Relaxed structures from a DFT study of an O vacancy in a stack of monoclinic HfO2(001) between TaC(001) electrodes

They can include metastable forms and reference structures, such as a clean host or a free molecule. Learned potentials proposed many of the starting structures, and made any amorphous part.

A periodic cell (C65Hf60O119Ta65), relaxed in r2SCAN:
309
Lattice="11.465 0 0 0.1213 11.555 0 0.0955 0.932 28.1631" pbc="T T T"
Ta 11.369 0.482 0.037
C 10.892 2.719 0.024
C 3.848 3.557 0.005
C 1.228 5.371 0.006
Ta 3.386 5.721 0.047
Ta 5.176 8.572 0.035
Ta 9.779 9.387 0.017
C 9.169 0.065 0.065
Ta 4.25 1.344 0.075
Ta 8.796 2.339 0.092
Ta 1.61 3.152 0.09
Ta 6.099 3.949 0.088
Ta 7.956 6.657 0.059
Ta 0.873 7.583 0.061
C 4.87 10.708 0.087
Ta 7.121 11.214 0.092
Ta 10.518 4.986 0.206
Ta 5.636 6.248 2.139
C 11.361 0.492 2.23
Ta 2.09 0.923 2.216
C 4.307 1.365 2.227
Ta 6.544 1.828 2.199
C 1.669 3.147 2.239
Ta 3.893 3.589 2.241
C 6.084 4.038 2.247
C 3.47 5.814 2.217
C 7.878 6.718 2.213
C 0.851 7.6 2.227
Ta 3.051 8.04 2.218
C 5.272 8.49 2.205
Ta 7.504 8.926 2.163
C 9.692 9.386 2.215
Ta 0.426 9.844 2.233
C 2.644 10.26 2.208
C 7.07 11.152 2.239
C 8.732 2.271 2.258
Ta 10.913 2.665 2.253
Ta 8.252 4.516 2.273
C 10.513 4.943 2.253
Ta 1.313 5.379 2.265
Ta 10.108 7.212 2.252
Ta 4.845 10.704 2.259
Ta 9.3 11.572 2.253
C 2.103 0.933 4.445
Ta 4.323 1.371 4.442
Ta 1.651 3.155 4.45
C 3.883 3.594 4.45
Ta 6.102 4.056 4.444
Ta 3.486 5.826 4.436
C 5.676 6.265 4.436
Ta 7.87 6.722 4.446
C 3.057 8.035 4.422
C 7.482 8.933 4.444
C 0.438 9.827 4.436
C 4.85 10.707 4.445
Ta 11.374 0.51 4.46
C 6.518 1.823 4.451
Ta 8.72 2.275 4.466
C 10.936 2.713 4.497
C 8.307 4.495 4.454
Ta 10.517 4.933 4.463
C 1.257 5.373 4.468
C 10.099 7.16 4.473
Ta 0.849 7.587 4.474
Ta 5.278 8.483 4.452
Ta 9.688 9.374 4.462
Ta 2.639 10.253 4.461
Ta 7.059 11.145 4.451
C 9.275 11.61 4.458
Ta 8.307 4.502 6.637
Ta 3.074 7.991 6.622
Ta 0.388 9.829 6.634
Ta 4.899 10.699 6.633
C 7.072 11.165 6.647
C 11.37 0.493 6.694
Ta 2.123 0.985 6.672
C 4.308 1.376 6.658
Ta 6.498 1.83 6.703
C 8.728 2.275 6.673
C 1.678 3.157 6.699
Ta 3.857 3.616 6.659
C 6.087 4.045 6.656
C 10.515 4.943 6.702
Ta 1.274 5.344 6.683
C 3.469 5.814 6.681
Ta 5.684 6.266 6.725
C 7.886 6.711 6.657
Ta 10.06 7.178 6.712
C 0.837 7.593 6.671
C 5.278 8.487 6.664
Ta 7.507 8.946 6.739
C 9.687 9.39 6.663
C 2.646 10.257 6.662
Ta 9.271 11.593 6.666
Ta 10.945 2.712 6.782
Ta 2.635 10.174 8.716
Ta 11.434 0.487 8.844
Ta 4.257 1.289 8.829
Ta 8.733 2.295 8.823
Ta 6.047 3.986 8.814
C 8.295 4.49 8.836
Ta 7.887 6.576 8.829
Ta 0.862 7.6 8.818
C 3.048 8.017 8.843
Ta 5.235 8.56 8.809
Ta 9.76 9.494 8.825
Ta 7.079 11.261 8.803
C 2.154 0.934 8.923
C 6.492 1.844 8.937
Ta 1.696 3.192 8.902
C 3.864 3.592 8.862
Ta 10.532 4.936 8.86
Ta 3.43 5.85 8.881
C 0.465 9.824 8.855
C 4.839 10.69 8.906
C 9.306 11.635 8.905
C 1.255 5.38 8.972
C 5.675 6.239 8.98
C 10.03 7.143 9.009
C 7.513 9.012 8.972
C 10.909 2.713 9.169
O 4.404 1.455 10.946
O 7.825 6.516 10.927
O 0.292 7.707 10.907
O 8.423 2.429 10.987
O 5.705 8.404 10.955
O 9.695 9.677 11.032
O 0.945 11.645 10.984
Hf 6.418 1.876 11.142
O 1.711 2.953 11.126
O 6.054 4.002 11.133
O 3.717 5.677 11.051
Hf 5.796 6.026 11.148
O 7.079 11.38 11.053
Hf 7.56 9.456 11.166
O 10.318 5.055 11.313
O 2.975 8.734 11.289
Hf 10.207 3.016 11.432
Hf 9.805 7.006 11.386
Hf 2.545 1.057 11.63
Hf 10.98 10.864 12.045
Hf 2.687 4.373 12.214
Hf 1.573 7.926 12.312
O 10.363 1.213 12.45
Hf 4.525 9.117 12.423
O 8.441 8.25 12.586
O 3.598 10.93 12.62
O 1.68 5.995 12.775
O 3.232 2.496 13.187
O 5.432 7.221 13.209
O 0.8 9.619 13.185
O 6.408 9.82 13.306
O 1.456 0.633 13.509
O 5.989 1.561 13.53
O 9.296 3.171 13.5
O 11.013 7.304 13.48
O 4.186 4.833 13.634
O 1.025 3.861 13.79
O 8.124 6.081 13.933
O 3.233 8.472 13.91
O 10.213 10.815 13.991
Hf 7.307 7.886 14.2
Hf 9.606 1.281 14.374
Hf 4.896 3.097 14.421
Hf 2.475 10.555 14.368
Hf 0.412 5.72 14.467
Hf 6.288 11.372 14.691
Hf 1.635 2.223 14.755
Hf 4.136 6.638 14.81
Hf 10.847 9.026 14.828
Hf 8.5 4.437 14.859
O 6.556 3.97 15.198
O 8.897 8.627 15.239
O 4.314 11.07 15.155
O 2.081 6.331 15.299
O 8.168 11.744 15.545
O 10.454 4.787 15.707
O 3.53 2.465 15.777
O 5.974 7 15.789
O 1.303 9.406 15.766
O 8.951 2.53 16.044
O 6.602 9.579 16.008
O 2.067 11.877 16.043
O 11.277 7.217 16.118
O 4.333 4.959 16.211
O 5.787 1.056 16.415
O 3.676 7.846 16.545
O 1.267 3.248 16.572
O 10.493 10.083 16.631
O 8.208 5.429 16.728
Hf 10.755 2.913 17.026
Hf 1.689 7.521 17.04
Hf 8.475 9.776 16.956
Hf 3.952 12.114 16.995
Hf 6.192 5.189 17.091
Hf 7.552 1.576 17.322
Hf 9.932 6.229 17.441
Hf 5.388 8.508 17.39
Hf 0.778 10.809 17.4
Hf 3.02 3.919 17.453
O 11.174 1.06 17.706
O 6.672 3.369 17.846
O 8.943 7.983 17.809
O 4.456 10.327 17.789
O 2.139 5.741 17.889
O 8.565 11.467 18.258
O 3.881 2.199 18.351
O 10.828 4.543 18.376
O 6.26 6.818 18.435
O 1.709 9.138 18.397
O 9.259 2.476 18.645
O 7.044 9.394 18.645
O 2.472 11.686 18.607
O 0.151 7.096 18.743
O 4.75 4.734 18.81
O 6.475 1.229 19.151
O 1.954 3.606 19.244
O 4.298 8.186 19.216
O 8.91 5.923 19.343
O 11.258 10.539 19.261
Hf 10.118 0.749 19.571
Hf 3.364 9.996 19.613
Hf 5.638 3.04 19.676
Hf 1.07 5.424 19.681
Hf 7.934 7.715 19.672
Hf 2.388 1.754 19.977
Hf 9.353 4.085 20.031
Hf 7.1 11.016 20.015
Hf 4.815 6.433 20.118
Hf 0.184 8.727 20.106
O 0.372 1.494 20.351
O 9.646 8.519 20.381
O 5.1 10.698 20.423
O 7.369 3.663 20.542
O 2.82 6.043 20.528
O 4.267 2.07 20.926
O 8.974 11.274 20.886
O 11.23 4.37 20.983
O 6.7 6.66 21.079
O 2.092 9.008 21.051
O 9.583 2.187 21.239
O 2.792 11.473 21.186
O 7.348 9.171 21.274
O 0.569 6.817 21.38
O 5.164 4.474 21.53
O 2.01 2.781 21.827
O 4.41 7.584 21.83
O 6.731 12.177 21.86
O 9.03 4.926 21.974
O 11.258 9.713 21.982
Hf 11.463 2.47 22.245
Hf 4.714 11.795 22.188
Hf 2.462 7.169 22.317
Hf 9.204 9.484 22.269
Hf 7.076 4.743 22.377
Hf 8.304 1.429 22.63
Hf 3.67 3.464 22.612
Hf 10.796 5.708 22.714
Hf 1.553 10.52 22.669
O 9.643 7.46 22.792
Hf 6.147 8.143 22.766
O 3.131 5.413 23.139
O 0.594 12.274 23.074
O 5.295 10.078 23.172
O 4.54 1.856 23.509
O 7.244 3.036 23.496
O 9.158 11.284 23.46
O 0.221 4.026 23.565
O 6.939 6.337 23.709
O 2.427 8.824 23.721
O 3.236 11.41 23.691
O 9.938 2.143 23.852
O 7.845 8.993 23.879
O 1.039 6.651 24.05
O 4.968 7.915 24.42
O 2.777 3.318 24.52
O 9.822 5.388 24.611
Hf 8.8 7.121 24.643
O 0.596 10.335 24.594
Hf 4.062 9.766 24.801
Hf 10.702 11.803 24.811
Hf 2.265 5.228 25.028
Hf 3.258 1.45 25.174
Hf 0.694 8.431 25.155
O 10.308 8.163 25.28
Hf 10.626 3.543 25.418
Hf 6.778 2.718 25.914
Hf 5.675 6.684 25.892
Hf 7.617 10.154 25.882
O 7.245 12.165 25.924
O 11.377 1.651 25.987
O 6.197 4.762 25.996
O 3.595 6.342 25.996
O 4.767 2.144 26.124
O 8.763 3.163 26.123
O 0.922 4.352 26.131
O 7.56 7.743 26.104
O 5.582 9.796 26.075
O 9.627 10.639 26.057
O 3.116 11.175 26.081
C 2.211 1.873 28.014
C 6.643 2.736 28.128
C 5.728 7.139 28.069
C 3.168 8.966 28.073
C 7.595 9.908 28.078
C 0.548 10.763 28.094
C 8.419 5.439 28.16
C 10.191 8.09 28.156
Ta 2.716 11.202 28.155

A periodic cell (C65Hf60O119Ta65), relaxed in HSE06:
309
Lattice="11.465 0 0 0.1213 11.555 0 0.0955 0.932 28.1631" pbc="T T T"
Ta 11.364 0.482 0.046
C 10.894 2.718 0.032
C 3.843 3.556 0.011
C 8.323 4.508 0.006
C 1.224 5.368 0.015
C 10.09 7.157 0.002
Ta 5.165 8.579 0.045
Ta 9.78 9.383 0.028
Ta 2.617 10.27 0.004
C 9.161 0.063 0.074
Ta 4.24 1.346 0.086
Ta 8.794 2.34 0.105
Ta 1.599 3.152 0.1
Ta 6.103 3.946 0.099
Ta 3.382 5.715 0.06
Ta 7.957 6.654 0.07
Ta 0.87 7.583 0.077
C 4.864 10.706 0.096
Ta 7.118 11.219 0.1
Ta 10.515 4.984 0.217
Ta 5.622 6.244 2.149
C 11.355 0.491 2.233
Ta 2.08 0.929 2.23
C 4.302 1.364 2.226
Ta 6.549 1.826 2.2
C 1.664 3.147 2.242
Ta 3.891 3.595 2.247
C 3.465 5.812 2.222
C 7.872 6.718 2.216
C 0.848 7.598 2.233
Ta 3.043 8.031 2.222
C 5.268 8.491 2.209
Ta 7.507 8.927 2.179
C 9.69 9.383 2.22
Ta 0.416 9.848 2.234
C 2.64 10.26 2.21
C 7.066 11.149 2.245
C 8.727 2.271 2.261
Ta 10.902 2.661 2.256
C 6.081 4.036 2.251
Ta 8.244 4.519 2.281
C 10.508 4.943 2.256
Ta 1.316 5.37 2.272
Ta 10.111 7.213 2.257
Ta 4.842 10.703 2.268
Ta 9.297 11.565 2.26
C 2.096 0.932 4.441
Ta 4.322 1.364 4.437
C 6.511 1.821 4.446
Ta 1.638 3.154 4.447
C 3.877 3.593 4.445
Ta 6.103 4.049 4.437
C 8.303 4.494 4.449
Ta 3.483 5.832 4.429
C 5.67 6.264 4.429
Ta 7.861 6.716 4.445
C 3.051 8.033 4.419
C 7.48 8.931 4.442
C 0.434 9.828 4.434
C 4.844 10.706 4.441
Ta 11.366 0.507 4.457
Ta 8.717 2.278 4.462
C 10.934 2.711 4.492
Ta 10.508 4.935 4.459
C 1.253 5.37 4.465
C 10.095 7.16 4.471
Ta 0.855 7.588 4.468
Ta 5.26 8.486 4.456
Ta 9.696 9.37 4.462
Ta 2.626 10.244 4.457
Ta 7.058 11.149 4.451
C 9.272 11.609 4.453
C 4.303 1.374 6.646
Ta 3.841 3.608 6.64
C 6.082 4.044 6.641
Ta 8.313 4.506 6.619
C 7.881 6.708 6.644
Ta 3.071 7.993 6.613
Ta 0.379 9.822 6.629
C 2.64 10.254 6.648
Ta 4.902 10.704 6.615
C 7.067 11.165 6.637
Ta 9.253 11.584 6.649
C 11.365 0.49 6.685
Ta 2.127 0.987 6.65
Ta 6.482 1.835 6.691
C 8.723 2.273 6.662
C 1.672 3.156 6.689
C 10.509 4.943 6.69
Ta 1.26 5.339 6.668
C 3.464 5.813 6.671
Ta 5.69 6.257 6.711
Ta 10.046 7.175 6.709
C 0.829 7.59 6.666
C 5.273 8.487 6.66
Ta 7.508 8.942 6.723
C 9.682 9.388 6.656
Ta 10.949 2.718 6.773
Ta 2.621 10.175 8.694
Ta 11.423 0.493 8.825
Ta 4.249 1.286 8.809
Ta 8.723 2.291 8.799
C 3.858 3.59 8.836
Ta 6.051 3.979 8.796
C 8.286 4.484 8.819
Ta 10.514 4.92 8.85
Ta 7.859 6.564 8.805
Ta 0.877 7.597 8.808
C 3.04 8.017 8.838
Ta 5.21 8.56 8.793
Ta 9.769 9.505 8.811
Ta 7.078 11.26 8.784
C 2.148 0.934 8.9
C 6.483 1.836 8.911
Ta 1.693 3.196 8.886
C 1.251 5.375 8.95
Ta 3.437 5.848 8.862
C 0.46 9.827 8.851
C 4.831 10.688 8.886
C 9.301 11.632 8.887
C 5.662 6.237 8.956
C 10.017 7.144 8.989
C 7.508 9.012 8.954
C 10.906 2.708 9.144
O 4.398 1.445 10.922
O 7.814 6.491 10.902
O 0.297 7.689 10.892
O 5.704 8.401 10.94
O 8.411 2.419 10.964
O 3.715 5.653 11.032
O 9.688 9.695 11.017
O 7.071 11.375 11.023
O 0.941 11.666 10.975
Hf 6.407 1.869 11.108
O 1.742 2.959 11.106
O 6.052 3.995 11.088
Hf 5.788 6.02 11.114
Hf 7.559 9.453 11.143
O 10.311 5.042 11.248
Hf 9.797 6.992 11.306
O 2.98 8.709 11.296
Hf 10.186 3.005 11.411
Hf 2.546 1.06 11.627
Hf 10.98 10.868 12.03
Hf 2.693 4.372 12.225
Hf 1.563 7.925 12.312
O 10.355 1.214 12.44
Hf 4.526 9.108 12.417
O 8.442 8.227 12.546
O 3.597 10.92 12.615
O 1.709 6.007 12.797
O 3.241 2.501 13.183
O 5.436 7.223 13.205
O 0.801 9.63 13.177
O 6.413 9.815 13.303
O 1.474 0.643 13.508
O 5.991 1.562 13.533
O 9.298 3.168 13.492
O 11.053 7.313 13.501
O 4.201 4.829 13.634
O 1.045 3.871 13.789
O 8.132 6.068 13.931
O 3.237 8.478 13.911
O 10.218 10.82 13.975
Hf 7.325 7.867 14.169
Hf 9.626 1.284 14.372
Hf 4.907 3.091 14.423
Hf 2.482 10.556 14.363
Hf 0.433 5.727 14.482
Hf 6.292 11.366 14.694
Hf 1.64 2.228 14.758
Hf 4.144 6.642 14.814
Hf 10.853 9.031 14.825
Hf 8.511 4.429 14.864
O 6.564 3.97 15.202
O 8.895 8.636 15.226
O 4.317 11.076 15.155
O 2.098 6.332 15.318
O 8.171 11.767 15.528
O 10.461 4.793 15.708
O 3.534 2.472 15.778
O 5.982 7.016 15.785
O 1.304 9.413 15.765
O 8.967 2.534 16.043
O 6.609 9.61 16.028
O 2.076 11.879 16.041
O 11.292 7.219 16.127
O 4.346 4.967 16.216
O 5.791 1.061 16.408
O 3.687 7.852 16.544
O 1.276 3.257 16.57
O 10.497 10.093 16.618
O 8.217 5.431 16.722
Hf 3.837 0.564 16.993
Hf 10.768 2.918 17.025
Hf 1.704 7.527 17.043
Hf 8.484 9.779 16.954
Hf 6.205 5.195 17.089
Hf 7.556 1.584 17.319
Hf 9.939 6.235 17.445
Hf 5.395 8.521 17.392
Hf 0.781 10.816 17.399
Hf 3.029 3.928 17.458
O 11.182 1.065 17.712
O 6.677 3.374 17.85
O 8.95 7.988 17.809
O 4.458 10.334 17.797
O 2.148 5.747 17.902
O 8.564 11.472 18.25
O 3.882 2.205 18.353
O 10.829 4.547 18.378
O 6.259 6.825 18.433
O 1.709 9.146 18.398
O 9.27 2.476 18.644
O 2.478 11.688 18.607
O 0.161 7.096 18.749
O 7.055 9.392 18.652
O 4.761 4.735 18.812
O 6.48 1.23 19.145
O 1.957 3.606 19.241
O 4.301 8.19 19.214
O 11.254 10.537 19.249
O 8.912 5.925 19.332
Hf 10.122 0.749 19.566
Hf 3.367 9.997 19.612
Hf 5.642 3.038 19.674
Hf 1.076 5.424 19.685
Hf 7.938 7.714 19.671
Hf 2.387 1.755 19.98
Hf 9.356 4.088 20.03
Hf 7.098 11.018 20.017
Hf 4.814 6.439 20.118
Hf 0.183 8.731 20.11
O 0.375 1.485 20.361
O 9.647 8.517 20.39
O 5.102 10.697 20.43
O 7.372 3.669 20.539
O 2.825 6.043 20.538
O 4.265 2.073 20.928
O 8.969 11.287 20.884
O 11.231 4.373 20.985
O 6.696 6.667 21.075
O 2.089 9.012 21.054
O 9.591 2.193 21.239
O 2.8 11.472 21.189
O 7.357 9.172 21.279
O 0.578 6.814 21.385
O 5.169 4.47 21.535
O 2.011 2.785 21.823
O 4.413 7.584 21.832
O 6.73 12.175 21.856
O 9.033 4.943 21.961
O 11.259 9.726 21.97
Hf 11.467 2.468 22.247
Hf 4.717 11.792 22.19
Hf 2.468 7.168 22.32
Hf 9.208 9.485 22.269
Hf 7.083 4.747 22.369
Hf 8.307 1.43 22.622
Hf 3.669 3.466 22.611
Hf 10.795 5.708 22.717
Hf 1.551 10.524 22.674
O 9.659 7.469 22.808
Hf 6.147 8.148 22.774
O 0.604 12.28 23.094
O 3.133 5.41 23.15
O 5.295 10.079 23.189
O 4.533 1.853 23.509
O 7.254 3.035 23.471
O 9.159 11.286 23.46
O 0.208 4.023 23.565
O 6.942 6.342 23.705
O 2.422 8.83 23.725
O 3.24 11.402 23.695
O 9.939 2.133 23.855
O 7.85 8.988 23.884
O 1.053 6.649 24.058
O 4.969 7.915 24.427
O 2.78 3.315 24.519
O 9.818 5.388 24.604
Hf 8.799 7.123 24.645
O 0.574 10.322 24.582
Hf 4.058 9.762 24.811
Hf 10.695 11.802 24.817
Hf 2.273 5.224 25.039
Hf 3.268 1.45 25.171
Hf 0.687 8.425 25.157
O 10.309 8.14 25.306
Hf 10.623 3.541 25.42
Hf 5.673 6.691 25.909
Hf 7.612 10.148 25.908
O 11.36 1.651 26
Hf 6.777 2.722 25.952
O 6.2 4.771 26.018
O 3.601 6.339 26.009
O 7.235 12.159 25.962
O 4.764 2.152 26.134
O 8.762 3.166 26.134
O 0.922 4.348 26.132
O 7.563 7.741 26.117
O 5.578 9.781 26.093
O 9.616 10.638 26.067
O 3.121 11.185 26.086
C 2.205 1.872 28.036
C 6.639 2.737 28.145
C 5.728 7.138 28.085
C 3.167 8.969 28.083
C 7.59 9.905 28.099
C 0.542 10.764 28.102
